Relaxed point defects in In3Ba5HfNb3O18 (C2/m)

Each is one defect in a periodic cell, named by the atoms that it adds and removes. Nearby atoms may have rearranged, and its site needn't be the most stable one. Unless it was free, the lattice is the bulk crystal's, which may come from another functional.

One In vacancy (Ba10Hf2In5Nb6O36, net moment 1 μB), relaxed in r2SCAN:
59
Lattice="10.1401 0 0.0027 -5.07 -8.7905 -0.0014 -6.7628 -17.5809 -9.5666" pbc="T T T"
Ba -8.432 -23.473 -8.446
O -3.386 -23.407 -8.412
O -5.872 -22.004 -8.389
O -0.802 -21.989 -8.388
O -8.456 -20.587 -8.414
Ba -3.362 -20.52 -8.444
O -0.829 -19.172 -8.385
O -0.829 -16.031 -8.384
O -5.885 -19.09 -8.32
O -3.403 -17.601 -8.289
O -5.885 -16.113 -8.32
In 1.714 -17.601 -7.694
Nb -0.004 -20.554 -7.274
Nb -5.028 -17.601 -7.293
Nb -0.004 -14.648 -7.274
O 0.88 -19.047 -6.177
O 0.88 -16.155 -6.177
O -6.81 -17.601 -6.149
O -1.573 -14.679 -6.074
O 0.853 -13.298 -6.08
O -4.217 -13.114 -6.081
O 3.497 -11.733 -6.073
O -4.316 -18.994 -6.044
Ba -1.688 -17.601 -5.977
O -4.316 -16.208 -6.044
Ba 3.397 -14.672 -5.985
Ba -1.673 -11.74 -5.986
In -3.372 -14.67 -4.818
In 1.698 -11.742 -4.816
In -3.37 -8.811 -4.643
O 4.93 -8.811 -3.662
Ba -0.003 -14.664 -3.628
O -5.134 -14.614 -3.56
O -0.064 -11.798 -3.559
Ba -5.073 -11.748 -3.63
O -2.466 -10.421 -3.624
O 2.567 -10.204 -3.601
Ba 0.035 -8.811 -3.616
O 2.567 -7.418 -3.601
O -2.466 -7.201 -3.624
O -2.473 -13.185 -3.539
O 2.597 -13.228 -3.538
Nb -1.69 -11.717 -2.403
Nb 3.406 -8.811 -2.393
Nb -1.69 -5.905 -2.403
O 1.737 -8.811 -1.37
O -0.807 -10.412 -1.269
O 4.183 -10.317 -1.344
O 4.183 -7.305 -1.344
O -0.807 -7.21 -1.269
Ba 1.697 -5.897 -1.269
Ba 6.767 -2.934 -1.267
O 6.812 -5.785 -1.223
O -0.838 -4.409 -1.223
O 4.232 -4.423 -1.222
O 1.742 -3.047 -1.225
In 0.017 -8.811 -0.065
Hf 5.078 -5.995 -0.077
Hf 0.008 -2.836 -0.079
